Relaxed structures: Ia-3 Mg3P2(100) on P63/mmc WSe2(0001)

1 cell of Mg3P2(100) on 15 of WSe2(0001), with [010] along [7-5-20]; the film is strained by +1.3% and −2.5% in the plane and +0.6% along its normal. The learned potential PET-MAD placed the film on the substrate, for up to three pairs of terminations. DFT then relaxed up to 6 Å on each side of the interface, with the rest of the substrate held and the rest of the film rigid, and the same atoms of each slab alone.

The interface (96 Mg, 64 P, 120 Se and 60 W atoms), relaxed in r2SCAN+rVV10:
340
Lattice="-3.2993 11.4292 0 -11.5476 -2.8573 0 0 0 64.8" pbc="T T F"
Se -9.892 -1.912 6.603
Se -11.541 0.946 6.603
Se -8.242 0.946 6.603
Se -4.942 0.946 6.603
Se -1.643 0.946 6.603
Se -13.191 3.803 6.603
Se -9.892 3.803 6.603
Se -6.592 3.803 6.603
Se -3.293 3.803 6.603
Se -11.541 6.66 6.603
Se -8.242 6.66 6.603
Se -4.942 6.66 6.603
Se -9.892 9.517 6.603
Se -6.592 9.517 6.603
Se -3.293 9.517 6.603
W -11.544 -0.959 8.266
W -8.245 -0.959 8.266
W -4.945 -0.959 8.266
W -9.894 1.898 8.266
W -6.595 1.898 8.266
W -3.296 1.898 8.266
W -11.544 4.755 8.266
W -8.245 4.755 8.266
W -4.945 4.755 8.266
W -1.646 4.755 8.266
W -13.194 7.613 8.266
W -9.894 7.613 8.266
W -6.595 7.613 8.266
W -3.296 7.613 8.266
W -4.945 10.47 8.266
Se -9.894 -1.912 9.927
Se -11.544 0.945 9.927
Se -8.245 0.945 9.927
Se -4.945 0.945 9.927
Se -1.646 0.945 9.927
Se -13.193 3.802 9.927
Se -9.894 3.802 9.927
Se -6.595 3.802 9.927
Se -3.295 3.802 9.927
Se -11.544 6.66 9.927
Se -8.245 6.66 9.927
Se -4.945 6.66 9.927
Se -9.894 9.517 9.927
Se -6.595 9.517 9.927
Se -3.295 9.517 9.927
Se -11.548 -0.952 13.242
Se -8.248 -0.952 13.242
Se -4.949 -0.952 13.242
Se -9.898 1.905 13.242
Se -6.599 1.905 13.242
Se -3.299 1.905 13.242
Se -11.548 4.762 13.242
Se -8.248 4.762 13.242
Se -4.949 4.762 13.242
Se -1.65 4.762 13.242
Se -13.197 7.619 13.242
Se -9.898 7.619 13.242
Se -6.599 7.619 13.242
Se -3.299 7.619 13.242
Se -4.949 10.477 13.242
W -9.898 -1.905 14.909
W -11.548 0.952 14.909
W -8.248 0.952 14.909
W -4.949 0.952 14.909
W -1.65 0.952 14.909
W -13.197 3.81 14.909
W -9.898 3.81 14.909
W -6.599 3.81 14.909
W -3.299 3.81 14.909
W -11.548 6.667 14.909
W -8.248 6.667 14.909
W -4.949 6.667 14.909
W -9.898 9.524 14.909
W -6.599 9.524 14.909
W -3.299 9.524 14.909
Se -11.548 -0.952 16.575
Se -8.248 -0.952 16.575
Se -4.949 -0.952 16.575
Se -9.898 1.905 16.575
Se -6.599 1.905 16.575
Se -3.299 1.905 16.575
Se -11.548 4.762 16.575
Se -8.248 4.762 16.575
Se -4.949 4.762 16.575
Se -1.65 4.762 16.575
Se -13.197 7.619 16.575
Se -9.898 7.619 16.575
Se -6.599 7.619 16.575
Se -3.299 7.619 16.575
Se -4.949 10.477 16.575
Se -9.898 -1.905 19.784
Se -11.548 0.952 19.784
Se -8.248 0.952 19.784
Se -4.949 0.952 19.784
Se -1.65 0.952 19.784
Se -13.197 3.81 19.784
Se -9.898 3.81 19.784
Se -6.599 3.81 19.784
Se -3.299 3.81 19.784
Se -11.548 6.667 19.784
Se -8.248 6.667 19.784
Se -4.949 6.667 19.784
Se -9.898 9.524 19.784
Se -6.599 9.524 19.784
Se -3.299 9.524 19.784
W -11.548 -0.952 21.451
W -8.248 -0.952 21.451
W -4.949 -0.952 21.451
W -9.898 1.905 21.451
W -6.599 1.905 21.451
W -3.299 1.905 21.451
W -11.548 4.762 21.451
W -8.248 4.762 21.451
W -4.949 4.762 21.451
W -1.65 4.762 21.451
W -13.197 7.619 21.451
W -9.898 7.619 21.451
W -6.599 7.619 21.451
W -3.299 7.619 21.451
W -4.949 10.477 21.451
Se -9.898 -1.905 23.117
Se -11.548 0.952 23.117
Se -8.248 0.952 23.117
Se -4.949 0.952 23.117
Se -1.65 0.952 23.117
Se -13.197 3.81 23.117
Se -9.898 3.81 23.117
Se -6.599 3.81 23.117
Se -3.299 3.81 23.117
Se -11.548 6.667 23.117
Se -8.248 6.667 23.117
Se -4.949 6.667 23.117
Se -9.898 9.524 23.117
Se -6.599 9.524 23.117
Se -3.299 9.524 23.117
Se -4.937 4.769 26.345
Se -11.529 -0.944 26.393
Se -8.247 -0.947 26.392
Se -4.95 -0.946 26.38
Se -9.9 1.91 26.396
Se -6.608 1.901 26.36
Se -3.28 1.902 26.374
Se -11.536 4.781 26.385
Se -8.262 4.777 26.379
Se -1.622 4.772 26.381
Se -13.184 7.642 26.39
Se -9.899 7.637 26.383
Se -6.602 7.649 26.372
Se -3.278 7.652 26.357
Se -4.937 10.503 26.388
W -4.958 0.965 28.031
W -13.196 3.836 28.038
W -6.598 3.805 28.01
W -3.283 3.815 28.015
W -8.252 6.688 28.046
W -4.925 6.692 28.001
W -3.286 9.543 28.049
W -6.591 9.557 28.048
W -9.887 -1.893 28.072
W -11.535 0.945 28.07
W -8.244 0.958 28.055
W -1.623 0.972 28.065
W -9.905 3.816 28.058
W -11.539 6.685 28.058
W -9.896 9.534 28.06
Se -4.954 4.782 29.637
Se -8.24 -0.944 29.744
Se -4.948 -0.931 29.721
Se -9.889 1.909 29.732
Se -6.594 1.92 29.709
Se -3.309 1.902 29.696
Se -11.551 4.78 29.725
Se -8.23 4.77 29.703
Se -1.64 4.791 29.705
Se -13.186 7.633 29.742
Se -9.892 7.634 29.737
Se -6.571 7.635 29.683
Se -3.297 7.635 29.705
Se -4.933 10.493 29.725
Se -11.527 -0.95 29.758
Mg -3.272 3.787 31.819
Mg -6.783 5.941 31.881
P -1.587 2.588 32.983
P -8.432 7.2 33.011
P -9.131 -2.249 33.231
P -4.995 4.892 33.21
Mg -11.029 -0.856 34.198
Mg -10.535 7.79 34.205
Mg -2.454 0.926 34.549
Mg -7.554 8.879 34.544
Mg -5.981 3.086 34.676
Mg -4.029 6.714 34.674
Mg -2.813 3.852 34.857
Mg -7.202 5.959 34.9
Mg -8.186 -0.781 35.033
Mg -13.374 7.716 35.038
P -0.605 0.14 36.008
P -9.985 0.596 36.025
P -4.197 1.995 36.027
P -11.575 6.342 36.033
P -5.805 7.813 36.026
P -9.403 9.66 36.007
P -7.741 3.92 36.126
P -2.269 5.873 36.12
Mg -11.928 1.716 37.265
Mg -9.63 5.22 37.27
Mg -5.341 0.15 37.384
Mg -4.662 9.651 37.388
Mg -10.697 -1.222 37.607
Mg -8.805 2.13 37.623
Mg -12.752 4.803 37.623
Mg -10.857 8.163 37.609
Mg -2.329 1.216 37.699
Mg -5.829 3.319 37.686
Mg -4.178 6.477 37.684
Mg -7.679 8.583 37.699
P -3.353 -0.816 38.82
P -10.777 3.468 38.781
P -6.789 1.373 39.079
P -1.015 2.803 39.089
P -8.992 6.994 39.091
P -3.218 8.422 39.08
P -9.128 -2.245 39.349
P -5.003 4.898 39.389
Mg -3.021 3.589 40.43
Mg -6.987 6.205 40.43
Mg -8.112 -0.201 40.489
Mg -4.933 0.169 40.532
Mg -11.585 1.872 40.531
Mg -9.97 5.066 40.531
Mg -13.444 7.138 40.491
Mg -5.076 9.625 40.533
Mg -11.096 -1.27 40.814
Mg -10.462 8.209 40.814
Mg -6.189 3.121 40.863
Mg -3.817 6.673 40.862
P -6.339 -1.267 42.122
P -9.952 0.612 42.094
P -4.178 2.04 42.095
P -7.989 4.447 42.067
P -2.018 5.348 42.067
P -11.602 6.326 42.094
P -5.827 7.754 42.095
P -3.668 11.063 42.122
Mg -2.168 0.959 43.327
Mg -7.839 8.836 43.325
Mg -8.811 2.494 43.375
Mg -12.744 4.444 43.375
Mg -8.321 -0.648 43.658
Mg -11.794 1.424 43.699
Mg -3.426 3.911 43.657
Mg -9.762 5.515 43.699
Mg -6.582 5.883 43.657
Mg -13.235 7.587 43.658
Mg -5.338 0.49 43.76
Mg -4.67 9.304 43.759
P -3.354 -0.818 44.8
P -10.776 3.47 44.839
P -7.342 1.278 45.099
P -1.568 2.708 45.11
P -8.439 7.089 45.108
P -2.664 8.516 45.099
P -9.127 -2.246 45.408
P -5.004 4.898 45.368
Mg -11.111 -0.938 46.449
Mg -10.444 7.875 46.449
Mg -6.021 2.852 46.51
Mg -3.988 6.943 46.508
Mg -7.461 9.015 46.55
Mg -2.546 0.78 46.55
Mg -9.2 2.482 46.552
Mg -12.356 4.455 46.551
Mg -3.038 3.923 46.833
Mg -6.972 5.873 46.833
Mg -7.941 -0.47 46.882
Mg -13.613 7.407 46.882
P -0.565 0.161 48.086
P -9.951 0.61 48.114
P -4.179 2.041 48.114
P -7.792 3.92 48.141
P -2.215 5.876 48.141
P -11.602 6.326 48.114
P -5.828 7.756 48.113
P -9.442 9.634 48.086
Mg -11.963 1.693 49.344
Mg -9.591 5.245 49.346
Mg -5.321 0.158 49.394
Mg -4.687 9.638 49.395
Mg -10.707 -1.26 49.676
Mg -2.338 1.229 49.718
Mg -5.812 3.301 49.677
Mg -4.197 6.495 49.677
Mg -10.85 8.197 49.676
Mg -7.67 8.567 49.718
Mg -8.794 2.161 49.779
Mg -12.761 4.776 49.779
P -10.777 3.468 50.819
P -3.353 -0.816 50.859
P -6.789 1.373 51.118
P -1.015 2.803 51.128
P -8.992 6.994 51.129
P -3.218 8.422 51.118
P -9.128 -2.245 51.388
P -5.003 4.898 51.427
Mg -8.096 -0.225 52.489
Mg -11.609 1.895 52.52
Mg -9.948 5.044 52.52
Mg -13.46 7.162 52.491
Mg -4.941 0.219 52.587
Mg -3.033 3.557 52.615
Mg -6.976 6.243 52.621
Mg -5.066 9.582 52.59
Mg -11.092 -1.244 52.831
Mg -10.466 8.183 52.832
Mg -6.159 3.171 52.883
Mg -3.851 6.625 52.881
P -8.061 4.435 54.106
P -1.948 5.365 54.105
P -6.395 -1.309 54.154
P -9.949 0.623 54.185
P -4.277 2.049 54.156
P -11.609 6.312 54.185
P -5.723 7.748 54.156
P -3.608 11.106 54.16
Mg -2.418 0.693 55.095
Mg -7.592 9.105 55.094
Mg -8.199 2.261 55.193
Mg -13.363 4.677 55.197
Mg -8.283 -0.629 55.617
Mg -11.661 1.848 55.576
Mg -9.903 5.081 55.576
Mg -13.269 7.564 55.627
Mg -5.215 0.519 55.965
Mg -4.797 9.285 55.967
P -3.358 -0.814 56.823
P -7.311 0.947 57.221
P -2.703 8.85 57.229
P -10.781 3.462 57.356
Mg -8.966 2.199 58.22
Mg -12.62 4.701 58.212

The strained slab of Ia-3 Mg3P2(100) alone (96 Mg and 64 P atoms), relaxed in r2SCAN+rVV10:
160
Lattice="-3.2993 11.4292 0 -11.5476 -2.8573 0 0 0 40.32" pbc="T T F"
Mg -3.184 3.656 6.98
Mg -6.819 6.105 6.994
P -4.992 4.89 7.931
P -1.536 2.417 8.021
P -8.455 7.372 8.021
P -9.12 -2.248 8.389
Mg -10.998 -0.93 9.292
Mg -10.541 7.864 9.291
Mg -2.479 0.831 9.627
Mg -7.51 8.962 9.623
Mg -5.871 3.263 9.688
Mg -4.124 6.529 9.685
Mg -2.482 3.723 10.021
Mg -7.527 6.076 10.036
Mg -8.2 -0.761 10.148
Mg -13.338 7.694 10.148
P -0.61 0.107 11.096
P -10.043 0.614 11.096
P -4.163 2.04 11.074
P -2.279 5.872 11.148
P -11.495 6.318 11.095
P -5.83 7.751 11.074
P -9.38 9.683 11.093
P -7.715 3.919 11.151
Mg -5.311 0.178 12.442
Mg -11.931 1.739 12.375
Mg -9.611 5.193 12.379
Mg -4.681 9.613 12.444
Mg -10.701 -1.22 12.676
Mg -8.801 2.118 12.661
Mg -5.826 3.323 12.743
Mg -12.739 4.814 12.659
Mg -4.166 6.466 12.742
Mg -10.839 8.153 12.675
Mg -2.311 1.204 12.77
Mg -7.681 8.587 12.771
P -10.77 3.465 13.844
P -3.346 -0.819 13.883
P -6.781 1.37 14.142
P -3.21 8.419 14.142
P -1.008 2.8 14.152
P -8.984 6.991 14.154
P -9.121 -2.248 14.412
P -4.996 4.895 14.452
Mg -3.013 3.586 15.492
Mg -6.98 6.202 15.493
Mg -8.105 -0.204 15.552
Mg -4.925 0.166 15.595
Mg -11.578 1.869 15.593
Mg -9.963 5.063 15.594
Mg -13.437 7.135 15.554
Mg -5.069 9.623 15.595
Mg -11.089 -1.273 15.877
Mg -6.182 3.118 15.926
Mg -3.809 6.67 15.925
Mg -10.454 8.206 15.877
P -7.981 4.444 17.129
P -2.011 5.345 17.129
P -6.332 -1.27 17.184
P -9.945 0.609 17.157
P -4.171 2.037 17.158
P -11.595 6.324 17.157
P -5.82 7.751 17.157
P -3.661 11.06 17.185
Mg -2.16 0.956 18.39
Mg -8.804 2.491 18.438
Mg -12.737 4.441 18.438
Mg -7.832 8.833 18.388
Mg -8.314 -0.651 18.72
Mg -3.419 3.908 18.719
Mg -6.575 5.88 18.719
Mg -13.228 7.584 18.721
Mg -5.33 0.487 18.822
Mg -11.786 1.421 18.762
Mg -9.755 5.512 18.762
Mg -4.662 9.301 18.822
P -3.346 -0.82 19.863
P -10.769 3.467 19.902
P -7.335 1.275 20.162
P -1.561 2.705 20.173
P -8.431 7.086 20.171
P -2.657 8.514 20.161
P -4.997 4.895 20.431
P -9.12 -2.249 20.471
Mg -11.104 -0.941 21.512
Mg -10.437 7.872 21.512
Mg -2.539 0.777 21.613
Mg -9.193 2.479 21.614
Mg -6.013 2.849 21.573
Mg -12.348 4.452 21.614
Mg -3.981 6.94 21.571
Mg -7.454 9.012 21.612
Mg -7.933 -0.473 21.944
Mg -3.031 3.92 21.896
Mg -6.965 5.87 21.896
Mg -13.605 7.404 21.945
P -0.558 0.158 23.148
P -9.434 9.631 23.149
P -9.944 0.607 23.177
P -4.171 2.038 23.176
P -7.785 3.917 23.204
P -2.208 5.873 23.204
P -11.595 6.323 23.177
P -5.821 7.753 23.176
Mg -11.956 1.69 24.407
Mg -9.584 5.242 24.409
Mg -5.313 0.155 24.457
Mg -4.68 9.635 24.457
Mg -10.699 -1.263 24.738
Mg -5.804 3.298 24.74
Mg -4.19 6.492 24.739
Mg -10.842 8.194 24.739
Mg -2.331 1.226 24.781
Mg -8.787 2.158 24.841
Mg -12.754 4.773 24.841
Mg -7.662 8.564 24.781
P -3.346 -0.819 25.921
P -10.77 3.465 25.882
P -6.781 1.37 26.181
P -1.008 2.8 26.19
P -8.984 6.991 26.192
P -3.21 8.419 26.181
P -9.121 -2.248 26.45
P -4.996 4.895 26.49
Mg -8.089 -0.227 27.552
Mg -4.933 0.216 27.649
Mg -11.602 1.892 27.583
Mg -9.94 5.041 27.583
Mg -13.452 7.159 27.554
Mg -3.026 3.554 27.678
Mg -6.968 6.24 27.684
Mg -5.059 9.579 27.652
Mg -11.084 -1.247 27.894
Mg -6.152 3.169 27.946
Mg -3.844 6.622 27.944
Mg -10.459 8.18 27.895
P -6.388 -1.312 29.217
P -9.941 0.621 29.248
P -4.269 2.046 29.219
P -8.054 4.432 29.169
P -1.94 5.362 29.168
P -11.601 6.309 29.248
P -5.715 7.745 29.219
P -3.6 11.103 29.223
Mg -2.41 0.69 30.158
Mg -7.585 9.102 30.156
Mg -8.191 2.259 30.256
Mg -13.356 4.674 30.26
Mg -11.653 1.845 30.639
Mg -9.896 5.078 30.639
Mg -8.276 -0.632 30.68
Mg -13.262 7.561 30.69
Mg -5.208 0.516 31.028
Mg -4.79 9.282 31.029
P -3.351 -0.817 31.886
P -7.304 0.944 32.284
P -2.695 8.848 32.291
P -10.774 3.459 32.419
Mg -8.959 2.196 33.283
Mg -12.612 4.698 33.275

The interface (96 Mg, 64 P, 120 Se and 60 W atoms), relaxed in r2SCAN+rVV10:
340
Lattice="-3.2993 11.4292 0 -11.5476 -2.8573 0 0 0 64.8" pbc="T T F"
Se -9.892 -1.912 6.68
Se -11.541 0.946 6.68
Se -8.242 0.946 6.68
Se -4.942 0.946 6.68
Se -1.643 0.946 6.68
Se -13.191 3.803 6.68
Se -9.892 3.803 6.68
Se -6.592 3.803 6.68
Se -3.293 3.803 6.68
Se -11.541 6.66 6.68
Se -8.242 6.66 6.68
Se -4.942 6.66 6.68
Se -9.892 9.517 6.68
Se -6.592 9.517 6.68
Se -3.293 9.517 6.68
W -11.544 -0.959 8.344
W -8.245 -0.959 8.344
W -4.945 -0.959 8.344
W -9.894 1.898 8.344
W -6.595 1.898 8.344
W -3.296 1.898 8.344
W -11.544 4.755 8.344
W -8.245 4.755 8.344
W -4.945 4.755 8.344
W -1.646 4.755 8.344
W -13.194 7.613 8.344
W -9.894 7.613 8.344
W -6.595 7.613 8.344
W -3.296 7.613 8.344
W -4.945 10.47 8.344
Se -9.894 -1.912 10.004
Se -11.544 0.945 10.004
Se -8.245 0.945 10.004
Se -4.945 0.945 10.004
Se -1.646 0.945 10.004
Se -13.193 3.802 10.004
Se -9.894 3.802 10.004
Se -6.595 3.802 10.004
Se -3.295 3.802 10.004
Se -11.544 6.66 10.004
Se -8.245 6.66 10.004
Se -4.945 6.66 10.004
Se -9.894 9.517 10.004
Se -6.595 9.517 10.004
Se -3.295 9.517 10.004
Se -11.548 -0.952 13.32
Se -8.248 -0.952 13.32
Se -4.949 -0.952 13.32
Se -9.898 1.905 13.32
Se -6.599 1.905 13.32
Se -3.299 1.905 13.32
Se -11.548 4.762 13.32
Se -8.248 4.762 13.32
Se -4.949 4.762 13.32
Se -1.65 4.762 13.32
Se -13.197 7.619 13.32
Se -9.898 7.619 13.32
Se -6.599 7.619 13.32
Se -3.299 7.619 13.32
Se -4.949 10.477 13.32
W -9.898 -1.905 14.986
W -11.548 0.952 14.986
W -8.248 0.952 14.986
W -4.949 0.952 14.986
W -1.65 0.952 14.986
W -13.197 3.81 14.986
W -9.898 3.81 14.986
W -6.599 3.81 14.986
W -3.299 3.81 14.986
W -11.548 6.667 14.986
W -8.248 6.667 14.986
W -4.949 6.667 14.986
W -9.898 9.524 14.986
W -6.599 9.524 14.986
W -3.299 9.524 14.986
Se -11.548 -0.952 16.652
Se -8.248 -0.952 16.652
Se -4.949 -0.952 16.652
Se -9.898 1.905 16.652
Se -6.599 1.905 16.652
Se -3.299 1.905 16.652
Se -11.548 4.762 16.652
Se -8.248 4.762 16.652
Se -4.949 4.762 16.652
Se -1.65 4.762 16.652
Se -13.197 7.619 16.652
Se -9.898 7.619 16.652
Se -6.599 7.619 16.652
Se -3.299 7.619 16.652
Se -4.949 10.477 16.652
Se -9.898 -1.905 19.862
Se -11.548 0.952 19.862
Se -8.248 0.952 19.862
Se -4.949 0.952 19.862
Se -1.65 0.952 19.862
Se -13.197 3.81 19.862
Se -9.898 3.81 19.862
Se -6.599 3.81 19.862
Se -3.299 3.81 19.862
Se -11.548 6.667 19.862
Se -8.248 6.667 19.862
Se -4.949 6.667 19.862
Se -9.898 9.524 19.862
Se -6.599 9.524 19.862
Se -3.299 9.524 19.862
W -11.548 -0.952 21.528
W -8.248 -0.952 21.528
W -4.949 -0.952 21.528
W -9.898 1.905 21.528
W -6.599 1.905 21.528
W -3.299 1.905 21.528
W -11.548 4.762 21.528
W -8.248 4.762 21.528
W -4.949 4.762 21.528
W -1.65 4.762 21.528
W -13.197 7.619 21.528
W -9.898 7.619 21.528
W -6.599 7.619 21.528
W -3.299 7.619 21.528
W -4.949 10.477 21.528
Se -9.898 -1.905 23.194
Se -11.548 0.952 23.194
Se -8.248 0.952 23.194
Se -4.949 0.952 23.194
Se -1.65 0.952 23.194
Se -13.197 3.81 23.194
Se -9.898 3.81 23.194
Se -6.599 3.81 23.194
Se -3.299 3.81 23.194
Se -11.548 6.667 23.194
Se -8.248 6.667 23.194
Se -4.949 6.667 23.194
Se -9.898 9.524 23.194
Se -6.599 9.524 23.194
Se -3.299 9.524 23.194
Se -11.543 -0.991 26.478
Se -8.251 -0.997 26.478
Se -4.947 -0.983 26.484
Se -9.911 1.866 26.462
Se -6.595 1.86 26.478
Se -3.289 1.865 26.474
Se -11.558 4.737 26.476
Se -8.254 4.73 26.459
Se -4.938 4.729 26.48
Se -1.651 4.725 26.483
Se -13.193 7.586 26.477
Se -9.907 7.594 26.467
Se -6.597 7.6 26.46
Se -3.293 7.593 26.474
Se -4.944 10.445 26.476
W -9.899 -1.946 28.15
W -11.547 0.913 28.145
W -8.273 0.911 28.129
W -1.641 0.915 28.147
W -13.2 3.777 28.147
W -9.912 3.768 28.125
W -6.603 3.777 28.121
W -3.286 3.755 28.15
W -8.248 6.652 28.118
W -4.954 6.656 28.13
W -9.898 9.488 28.149
W -6.593 9.493 28.143
W -3.294 9.496 28.142
W -4.926 0.918 28.151
W -11.543 6.639 28.153
Se -11.544 -0.99 29.821
Se -8.254 -0.993 29.818
Se -4.942 -0.99 29.82
Se -6.618 1.836 29.776
Se -9.905 1.872 29.81
Se -3.276 1.858 29.824
Se -11.548 4.733 29.818
Se -8.276 4.745 29.76
Se -1.643 4.725 29.817
Se -4.929 4.756 29.78
Se -13.195 7.582 29.824
Se -9.893 7.585 29.819
Se -6.605 7.591 29.807
Se -3.3 7.594 29.81
Se -4.941 10.442 29.819
Mg -6.429 3.661 31.737
P -11.463 7.171 32.733
P -4.676 2.551 32.972
P -0.648 0.531 33.274
P -7.992 4.764 33.259
Mg -13.49 7.742 33.975
Mg -2.598 1.867 34.075
Mg -10.19 5.734 34.25
Mg -10.651 8.672 34.413
Mg -5.52 0.889 34.502
Mg -7.095 6.657 34.521
Mg -8.975 2.941 34.558
Mg -5.969 3.846 34.725
Mg -11.267 -0.811 34.98
Mg -4.819 10.428 34.989
Mg -2.271 6.265 35.389
P -1.635 3.578 35.84
P -10.973 3.779 35.835
P -2.903 8.923 35.842
P -5.093 5.914 35.893
P -9.179 -1.823 35.954
P -3.615 0.043 35.957
P -8.874 7.607 35.977
P -7.237 1.977 36.065
Mg -7.745 9.516 37.243
Mg -8.368 0.082 37.295
Mg -3.604 4.447 37.3
Mg -12.447 5.229 37.268
Mg -2.218 1.61 37.476
Mg -7.148 6.396 37.547
Mg -13.862 8.046 37.464
Mg -5.361 1.107 37.62
Mg -11.854 2.014 37.568
Mg -8.974 3.274 37.558
Mg -4.217 7.653 37.605
Mg -10.711 8.516 37.57
P -6.393 -0.89 38.729
P -2.269 6.252 38.689
P -9.828 1.299 38.988
P -4.055 2.729 38.998
P -12.031 6.92 38.999
P -6.257 8.348 38.988
P -0.62 0.538 39.258
P -8.043 4.824 39.297
Mg -6.06 3.515 40.338
Mg -10.027 6.131 40.338
Mg -11.152 -0.275 40.398
Mg -7.972 0.096 40.44
Mg -3.078 4.655 40.439
Mg -13.009 4.992 40.439
Mg -8.116 9.552 40.441
Mg -4.936 9.922 40.399
Mg -2.588 1.514 40.722
Mg -13.502 8.135 40.722
Mg -9.229 3.047 40.771
Mg -6.856 6.599 40.771
P -9.379 -1.341 42.03
P -3.409 -0.44 42.03
P -7.218 1.966 42.003
P -1.444 3.396 42.002
P -11.028 4.373 41.975
P -5.058 5.274 41.975
P -8.867 7.68 42.003
P -3.094 9.11 42.003
Mg -5.207 0.885 43.235
Mg -10.879 8.762 43.233
Mg -11.851 2.421 43.284
Mg -4.236 7.228 43.283
Mg -11.361 -0.722 43.566
Mg -6.466 3.837 43.565
Mg -3.286 4.207 43.607
Mg -12.802 5.441 43.607
Mg -9.622 5.809 43.565
Mg -4.727 10.37 43.566
Mg -8.377 0.416 43.668
Mg -7.71 9.23 43.668
P -6.393 -0.891 44.708
P -2.268 6.253 44.748
P -10.382 1.205 45.007
P -4.608 2.634 45.019
P -11.478 7.015 45.017
P -5.704 8.443 45.007
P -0.619 0.538 45.317
P -8.044 4.824 45.277
Mg -2.603 1.846 46.358
Mg -9.06 2.778 46.419
Mg -7.028 6.869 46.417
Mg -13.484 7.801 46.357
Mg -5.586 0.706 46.459
Mg -12.24 2.408 46.46
Mg -3.848 7.239 46.459
Mg -10.501 8.941 46.458
Mg -6.078 3.849 46.742
Mg -10.012 5.799 46.742
Mg -10.98 -0.544 46.79
Mg -5.105 10.191 46.791
P -9.182 -1.869 47.994
P -3.605 0.087 47.994
P -7.218 1.967 48.022
P -1.443 3.394 48.022
P -10.832 3.846 48.05
P -5.255 5.802 48.049
P -8.868 7.682 48.021
P -3.094 9.109 48.023
Mg -8.36 0.084 49.302
Mg -3.455 4.477 49.253
Mg -12.631 5.171 49.255
Mg -7.727 9.564 49.303
Mg -5.378 1.155 49.626
Mg -2.199 1.523 49.584
Mg -8.851 3.227 49.586
Mg -7.237 6.421 49.585
Mg -13.889 8.123 49.584
Mg -10.709 8.493 49.627
Mg -11.834 2.087 49.687
Mg -4.253 7.559 49.687
P -2.269 6.252 50.728
P -6.393 -0.89 50.767
P -9.828 1.299 51.026
P -4.055 2.729 51.036
P -12.031 6.92 51.038
P -6.257 8.348 51.026
P -0.62 0.538 51.296
P -8.043 4.824 51.336
Mg -11.144 -0.3 52.439
Mg -6.093 3.424 52.415
Mg -12.864 4.939 52.438
Mg -4.958 9.971 52.373
Mg -3.167 4.678 52.464
Mg -9.997 6.231 52.459
Mg -8.079 9.454 52.533
Mg -8.023 0.176 52.553
Mg -9.434 2.996 52.728
Mg -6.684 6.625 52.701
Mg -13.502 8.121 52.727
Mg -2.557 1.578 52.79
P -3.096 9.049 53.928
P -9.4 -1.403 54.043
P -1.427 3.51 54.024
P -3.378 -0.404 54.051
P -5.201 5.182 54.149
P -7.439 2.182 54.162
P -10.887 4.454 54.181
P -8.623 7.489 54.191
Mg -8.044 4.81 54.582
Mg -5.509 0.666 54.939
Mg -10.594 9.032 54.968
Mg -4.411 7.269 55.324
Mg -12.908 5.25 55.435
Mg -3.169 4.472 55.497
Mg -4.73 10.259 55.462
Mg -11.206 -0.435 55.595
Mg -11.544 2.505 55.824
Mg -7.713 9.25 55.955
Mg -8.372 0.528 56.086
P -6.364 -0.866 56.64
P -2.258 6.318 56.885
P -5.586 8.709 57.131
P -10.412 0.994 57.317
Mg -3.817 7.582 58.155
